Relaxed surfaces of Sc6V26C27 (Pm-3m)

Miller indices refer to the conventional cell with roughly a = 8.4 Å. A slab's termination, or an adsorbate's site, needn't be the most stable one. Unless it was free, the lattice is the bulk crystal's, which may come from another functional.

A (100) slab (54 C, 12 Sc and 52 V atoms, net moment 1.4 μB), relaxed in r2SCAN with the first 59 atoms held:
118
Lattice="8.4288 0 0 0 8.4288 0 0 0 29.7065" pbc="T T F"
Sc 0 0 11.568
C 2.179 0 11.649
V 4.214 0 11.563
C 6.25 0 11.649
C 0 2.179 11.649
V 0 4.214 11.563
C 0 6.25 11.649
V 2.13 2.13 11.697
C 4.214 2.113 11.715
V 6.298 2.13 11.697
C 2.113 4.214 11.715
C 6.316 4.214 11.715
V 2.13 6.298 11.697
C 4.214 6.316 11.715
V 6.298 6.298 11.697
V 4.214 4.214 11.776
Sc 2.26 0 13.828
Sc 6.169 0 13.828
C 2.179 2.179 13.828
C 6.25 2.179 13.828
Sc 0 2.26 13.828
V 4.214 2.265 13.828
V 2.265 4.214 13.828
C 4.214 4.214 13.828
V 6.164 4.214 13.828
Sc 0 6.169 13.828
C 2.179 6.25 13.828
V 4.214 6.164 13.828
C 6.25 6.25 13.828
C 4.214 2.113 15.941
C 2.113 4.214 15.941
V 4.214 4.214 15.879
C 6.316 4.214 15.941
C 4.214 6.316 15.941
C 2.179 0 16.007
C 6.25 0 16.007
V 2.13 2.13 15.958
V 6.298 2.13 15.958
C 0 2.179 16.007
C 0 6.25 16.007
V 2.13 6.298 15.958
V 6.298 6.298 15.958
Sc 0 0 16.087
V 4.214 0 16.092
V 0 4.214 16.092
V 2.265 0 18.042
C 4.214 0 18.042
V 6.164 0 18.042
C 2.113 2.113 18.042
V 4.214 2.051 18.042
C 6.316 2.113 18.042
V 0 2.265 18.042
C 0 4.214 18.042
V 2.051 4.214 18.042
V 6.378 4.214 18.042
V 0 6.164 18.042
C 2.113 6.316 18.042
C 6.316 6.316 18.042
V 4.214 6.378 18.042
Sc 0 0 7.269
C 2.196 0 7.477
C 6.233 0 7.477
C 0 2.196 7.476
C 0 6.233 7.476
C 4.214 2.136 7.553
C 2.136 4.214 7.554
C 6.293 4.214 7.554
C 4.214 6.293 7.553
V 4.214 0 7.668
V 2.143 2.143 7.714
V 6.285 2.143 7.714
V 0 4.214 7.668
V 4.214 4.214 7.732
V 2.143 6.286 7.714
V 6.285 6.286 7.714
V 2.247 0 9.616
C 4.214 0 9.617
V 6.182 0 9.616
C 2.098 2.098 9.608
C 6.331 2.098 9.608
V 0 2.247 9.616
C 0 4.214 9.617
V 0 6.182 9.616
C 2.098 6.331 9.608
C 6.331 6.331 9.608
V 4.214 2.061 9.676
V 2.061 4.214 9.675
V 6.368 4.214 9.675
V 4.214 6.368 9.676
V 4.214 0 20.015
V 2.048 2.048 20.022
V 6.38 2.048 20.022
V 0 4.214 20.015
V 4.214 4.214 19.959
V 2.048 6.381 20.022
V 6.38 6.381 20.022
Sc 0 0 20.097
C 4.214 2.118 20.079
C 2.118 4.214 20.079
C 6.31 4.214 20.079
C 4.214 6.31 20.079
C 2.172 0 20.164
C 6.257 0 20.164
C 0 2.172 20.164
C 0 6.256 20.164
V 4.214 2.301 21.976
V 2.301 4.214 21.976
C 4.214 4.214 22.029
V 6.128 4.214 21.976
V 4.214 6.128 21.976
Sc 2.271 0 22.379
Sc 6.158 0 22.379
C 2.249 2.249 22.441
C 6.18 2.249 22.441
Sc 0 2.27 22.379
Sc 0 6.159 22.379
C 2.249 6.18 22.441
C 6.18 6.18 22.441
